Relaxed surfaces of TmMoO4Cl (C2/m)

Miller indices refer to the conventional cell with roughly a = 10.2 Å, b = 7.2 Å, c = 6.9 Å, beta = 107.5°. A slab's termination, or an adsorbate's site, needn't be the most stable one. Unless it was free, the lattice is the bulk crystal's, which may come from another functional.

A (001) slab with N added as an adsorbate (4 Cl, 4 Mo, 1 N, 16 O and 4 Tm atoms, net moment 1 μB), relaxed in RPBE with the first 21 atoms held:
29
Lattice="6.2994 0 0 -2.0373 5.9609 0 0 0 29.1114" pbc="T T F"
O 4.788 1.08 6.563
Mo 4.619 1.201 8.246
Cl -0.568 4.91 8.366
O 3.176 2.233 8.589
O -0.11 1.802 9.008
O 2.522 5.482 9.008
Tm 1.455 3.464 9.403
Tm -1.908 5.868 10.674
O 1.721 1.561 11.063
O 3.342 3.828 11.063
O 4.627 1.196 11.345
Cl 0.22 4.347 11.56
Mo 3.244 2.184 11.817
O -1.921 5.878 13.046
O 3.146 2.255 13.565
Mo -2.02 5.949 14.795
Cl 1.005 3.786 15.052
O 4.934 0.977 15.267
O 1.541 0.611 15.549
O 4.182 4.305 15.549
Tm 3.132 2.265 15.938
Tm -0.228 4.602 17.192
O 4.888 2.633 17.549
O 3.255 0.362 17.712
Cl 1.657 3.103 18.224
N 0.155 0.09 18.255
Mo 4.703 1.078 18.593
O 3.605 5.272 18.998
O 4.51 1.592 20.196

A (001) slab with N added as an adsorbate (4 Cl, 4 Mo, 1 N, 16 O and 4 Tm atoms, net moment 1 μB), relaxed in RPBE with the first 21 atoms held:
29
Lattice="6.2994 0 0 -2.0373 5.9609 0 0 0 29.1114" pbc="T T F"
O 4.788 1.08 6.563
Mo 4.619 1.201 8.246
Cl -0.568 4.91 8.366
O 3.176 2.233 8.589
O -0.11 1.802 9.008
O 2.522 5.482 9.008
Tm 1.455 3.464 9.403
Tm -1.908 5.868 10.674
O 1.721 1.561 11.063
O 3.342 3.828 11.063
O 4.627 1.196 11.345
Cl 0.22 4.347 11.56
Mo 3.244 2.184 11.817
O -1.921 5.878 13.046
O 3.146 2.255 13.565
Mo -2.02 5.949 14.795
Cl 1.005 3.786 15.052
O 4.934 0.977 15.267
O 1.541 0.611 15.549
O 4.182 4.305 15.549
Tm 3.132 2.265 15.938
Tm -0.182 4.633 17.204
O 3.385 0.337 17.667
O 5.033 2.645 17.668
N 1.721 3.271 17.743
O -1.942 5.891 18.058
Mo 4.958 0.955 18.412
Cl 1.958 3.134 19.418
O 4.812 1.058 20.102

A (001) slab with N added as an adsorbate (4 Cl, 4 Mo, 1 N, 16 O and 4 Tm atoms, net moment 1 μB), relaxed in RPBE with the first 21 atoms held:
29
Lattice="6.2994 0 0 -2.0373 5.9609 0 0 0 29.1114" pbc="T T F"
O 4.788 1.08 6.563
Mo 4.619 1.201 8.246
Cl -0.568 4.91 8.366
O 3.176 2.233 8.589
O -0.11 1.802 9.008
O 2.522 5.482 9.008
Tm 1.455 3.464 9.403
Tm -1.908 5.868 10.674
O 1.721 1.561 11.063
O 3.342 3.828 11.063
O 4.627 1.196 11.345
Cl 0.22 4.347 11.56
Mo 3.244 2.184 11.817
O -1.921 5.878 13.046
O 3.146 2.255 13.565
Mo -2.02 5.949 14.795
Cl 1.005 3.786 15.052
O 4.934 0.977 15.267
O 1.541 0.611 15.549
O 4.182 4.305 15.549
Tm 3.132 2.265 15.938
Tm -0.319 4.889 17.29
O 3.005 0.846 17.583
O 4.951 2.606 17.672
O 4.231 5.945 18.104
Mo 4.741 0.918 18.479
N 1.63 4.817 18.698
Cl 1.981 3.791 19.978
O 4.654 1.211 20.147

A (001) slab with N added as an adsorbate (4 Cl, 4 Mo, 1 N, 16 O and 4 Tm atoms, net moment 1 μB), relaxed in RPBE with the first 21 atoms held:
29
Lattice="6.2994 0 0 -2.0373 5.9609 0 0 0 29.1114" pbc="T T F"
O 4.788 1.08 6.563
Mo 4.619 1.201 8.246
Cl -0.568 4.91 8.366
O 3.176 2.233 8.589
O -0.11 1.802 9.008
O 2.522 5.482 9.008
Tm 1.455 3.464 9.403
Tm -1.908 5.868 10.674
O 1.721 1.561 11.063
O 3.342 3.828 11.063
O 4.627 1.196 11.345
Cl 0.22 4.347 11.56
Mo 3.244 2.184 11.817
O -1.921 5.878 13.046
O 3.146 2.255 13.565
Mo -2.02 5.949 14.795
Cl 1.005 3.786 15.052
O 4.934 0.977 15.267
O 1.541 0.611 15.549
O 4.182 4.305 15.549
Tm 3.132 2.265 15.938
Tm -0.208 4.655 17.248
O 3.31 0.435 17.608
O 4.922 2.689 17.608
Cl 1.794 3.224 18.241
O -0.002 0.003 18.381
Mo 4.733 1.122 18.543
N -1.19 5.355 19.24
O 4.388 1.369 20.173

A (001) slab with N added as an adsorbate (4 Cl, 4 Mo, 1 N, 16 O and 4 Tm atoms, net moment 1 μB), relaxed in RPBE with the first 21 atoms held:
29
Lattice="6.2994 0 0 -2.0373 5.9609 0 0 0 29.1114" pbc="T T F"
O 4.788 1.08 6.563
Mo 4.619 1.201 8.246
Cl -0.568 4.91 8.366
O 3.176 2.233 8.589
O -0.11 1.802 9.008
O 2.522 5.482 9.008
Tm 1.455 3.464 9.403
Tm -1.908 5.868 10.674
O 1.721 1.561 11.063
O 3.342 3.828 11.063
O 4.627 1.196 11.345
Cl 0.22 4.347 11.56
Mo 3.244 2.184 11.817
O -1.921 5.878 13.046
O 3.146 2.255 13.565
Mo -2.02 5.949 14.795
Cl 1.005 3.786 15.052
O 4.934 0.977 15.267
O 1.541 0.611 15.549
O 4.182 4.305 15.549
Tm 3.132 2.265 15.938
Tm -0.328 4.746 17.282
O 3.325 0.445 17.58
O 4.942 2.678 17.583
O -2.025 5.945 18.054
Mo 4.878 1.023 18.39
Cl 2.027 2.999 18.706
N 0.746 4.01 19.129
O 4.686 1.164 20.065

A (001) slab with N added as an adsorbate (4 Cl, 4 Mo, 1 N, 16 O and 4 Tm atoms, net moment 1 μB), relaxed in RPBE with the first 21 atoms held:
29
Lattice="6.2994 0 0 -2.0373 5.9609 0 0 0 29.1114" pbc="T T F"
O 4.788 1.08 6.563
Mo 4.619 1.201 8.246
Cl -0.568 4.91 8.366
O 3.176 2.233 8.589
O -0.11 1.802 9.008
O 2.522 5.482 9.008
Tm 1.455 3.464 9.403
Tm -1.908 5.868 10.674
O 1.721 1.561 11.063
O 3.342 3.828 11.063
O 4.627 1.196 11.345
Cl 0.22 4.347 11.56
Mo 3.244 2.184 11.817
O -1.921 5.878 13.046
O 3.146 2.255 13.565
Mo -2.02 5.949 14.795
Cl 1.005 3.786 15.052
O 4.934 0.977 15.267
O 1.541 0.611 15.549
O 4.182 4.305 15.549
Tm 3.132 2.265 15.938
Tm -0.16 4.616 17.195
O 3.175 0.489 17.632
O 4.823 2.795 17.63
Cl 1.736 3.259 18.29
Mo 4.395 1.36 18.771
N 5.879 0.299 18.893
O -1.456 5.54 18.893
O 3.955 1.678 20.394

A (001) slab (4 Cl, 4 Mo, 16 O and 4 Tm atoms), relaxed in RPBE with the first 21 atoms held:
28
Lattice="6.2994 0 0 -2.0373 5.9609 0 0 0 29.1114" pbc="T T F"
O 4.788 1.08 6.563
Mo 4.619 1.201 8.246
Cl -0.568 4.91 8.366
O 3.176 2.233 8.589
O -0.11 1.802 9.008
O 2.522 5.482 9.008
Tm 1.455 3.464 9.403
Tm -1.908 5.868 10.674
O 1.721 1.561 11.063
O 3.342 3.828 11.063
O 4.627 1.196 11.345
Cl 0.22 4.347 11.56
Mo 3.244 2.184 11.817
O -1.921 5.878 13.046
O 3.146 2.255 13.565
Mo -2.02 5.949 14.795
Cl 1.005 3.786 15.052
O 4.934 0.977 15.267
O 1.541 0.611 15.549
O 4.182 4.305 15.549
Tm 3.132 2.265 15.938
Tm -0.234 4.668 17.207
O 3.371 0.367 17.6
O 5 2.65 17.6
O -1.953 5.9 18.024
Cl 1.79 3.22 18.24
Mo 4.939 0.97 18.364
O 4.769 1.091 20.047

A (001) slab with CO added as an adsorbate (1 C, 4 Cl, 4 Mo, 17 O and 4 Tm atoms), relaxed in r2SCAN with the first 7 atoms held:
30
Lattice="6.1888 0 0 -2.0862 5.8265 0 0 0 28.6834" pbc="T T F"
O 4.492 1.193 6.502
Mo 4.353 1.289 8.169
Cl -0.789 4.904 8.281
O 2.923 2.294 8.549
O -0.26 1.864 8.9
O 2.252 5.44 8.897
Tm 1.229 3.488 9.331
Tm 6.169 0.012 10.501
O 1.498 1.634 10.914
O 3.069 3.863 10.911
O 4.391 1.265 11.106
Cl -0.004 4.362 11.453
Mo 3.029 2.224 11.635
O 6.119 0.048 12.814
O 2.972 2.267 13.367
Mo 6.069 0.086 14.549
Cl 0.82 3.777 14.768
O 4.702 1.046 15.078
O 1.41 0.679 15.265
O 3.938 4.273 15.267
Tm 2.924 2.301 15.655
Tm -0.415 4.653 16.915
O 3.154 0.452 17.296
O 4.749 2.707 17.296
O 6.132 0.046 17.577
Cl 1.666 3.197 17.897
Mo 4.72 1.037 18.008
C -0.502 4.711 19.554
O 4.621 1.108 19.691
O -0.576 4.763 20.671

A (001) slab with H2O added as an adsorbate (4 Cl, 2 H, 4 Mo, 17 O and 4 Tm atoms), relaxed in r2SCAN with the first 7 atoms held:
31
Lattice="6.1888 0 0 -2.0862 5.8265 0 0 0 28.6834" pbc="T T F"
O 4.492 1.193 6.502
Mo 4.353 1.289 8.169
Cl -0.789 4.904 8.281
O 2.923 2.294 8.549
O -0.26 1.864 8.9
O 2.252 5.44 8.897
Tm 1.229 3.488 9.331
Tm 6.17 0.01 10.504
O 1.5 1.631 10.921
O 3.071 3.859 10.892
O 4.396 1.266 11.116
Cl 0.002 4.36 11.455
Mo 3.031 2.23 11.631
O 6.105 0.002 12.817
O 2.972 2.305 13.363
Mo 6.07 0.09 14.552
Cl 0.816 3.815 14.801
O 4.742 1.113 15.06
O 1.403 0.713 15.23
O 3.941 4.299 15.34
Tm 2.92 2.321 15.633
Tm -0.423 4.652 16.987
O 3.186 0.461 17.153
O 4.748 2.715 17.407
O 6.132 0.085 17.614
Cl 1.69 3.185 17.906
Mo 4.675 1.017 18.005
O -0.284 4.993 19.328
H -0.949 5.627 19.618
O 4.406 0.895 19.682
H 0.558 5.284 19.708

A (001) slab with H2O added as an adsorbate (4 Cl, 2 H, 4 Mo, 17 O and 4 Tm atoms), relaxed in r2SCAN with the first 7 atoms held:
31
Lattice="6.1888 0 0 -2.0862 5.8265 0 0 0 28.6834" pbc="T T F"
O 4.492 1.193 6.502
Mo 4.353 1.289 8.169
Cl -0.789 4.904 8.281
O 2.923 2.294 8.549
O -0.26 1.864 8.9
O 2.252 5.44 8.897
Tm 1.229 3.488 9.331
Tm 6.17 0.011 10.504
O 1.5 1.632 10.919
O 3.072 3.861 10.898
O 4.394 1.266 11.116
Cl 0.001 4.36 11.455
Mo 3.031 2.229 11.633
O 6.114 0.017 12.815
O 2.969 2.296 13.365
Mo 6.071 0.092 14.551
Cl 0.818 3.806 14.804
O 4.729 1.096 15.06
O 1.403 0.708 15.243
O 3.938 4.295 15.321
Tm 2.924 2.316 15.64
Tm -0.428 4.654 16.974
O 3.174 0.463 17.192
O 4.742 2.714 17.367
O 6.131 0.087 17.603
Cl 1.686 3.192 17.916
Mo 4.683 1.028 18.007
O -0.347 4.906 19.323
H -0.925 5.614 19.631
O 4.469 0.957 19.692
H 0.51 5.036 19.749

A (001) slab (4 Cl, 4 Mo, 16 O and 4 Tm atoms), relaxed in r2SCAN with the first 7 atoms held:
28
Lattice="6.1888 0 0 -2.0862 5.8265 0 0 0 28.6834" pbc="T T F"
O 4.492 1.193 6.502
Mo 4.353 1.289 8.169
Cl -0.789 4.904 8.281
O 2.923 2.294 8.549
O -0.26 1.864 8.9
O 2.252 5.44 8.897
Tm 1.229 3.488 9.331
Tm 6.168 0.012 10.497
O 1.497 1.635 10.92
O 3.067 3.862 10.915
O 4.389 1.266 11.109
Cl -0.004 4.364 11.449
Mo 3.028 2.225 11.643
O 6.118 0.043 12.802
O 2.974 2.267 13.377
Mo 6.065 0.087 14.535
Cl 0.82 3.773 14.733
O 4.703 1.047 15.065
O 1.406 0.677 15.259
O 3.938 4.277 15.265
Tm 2.923 2.301 15.682
Tm -0.414 4.651 16.851
O 3.163 0.455 17.272
O 4.752 2.699 17.278
O 6.166 0.02 17.629
Cl 1.605 3.249 17.906
Mo 4.735 1.025 18.01
O 4.592 1.121 19.678
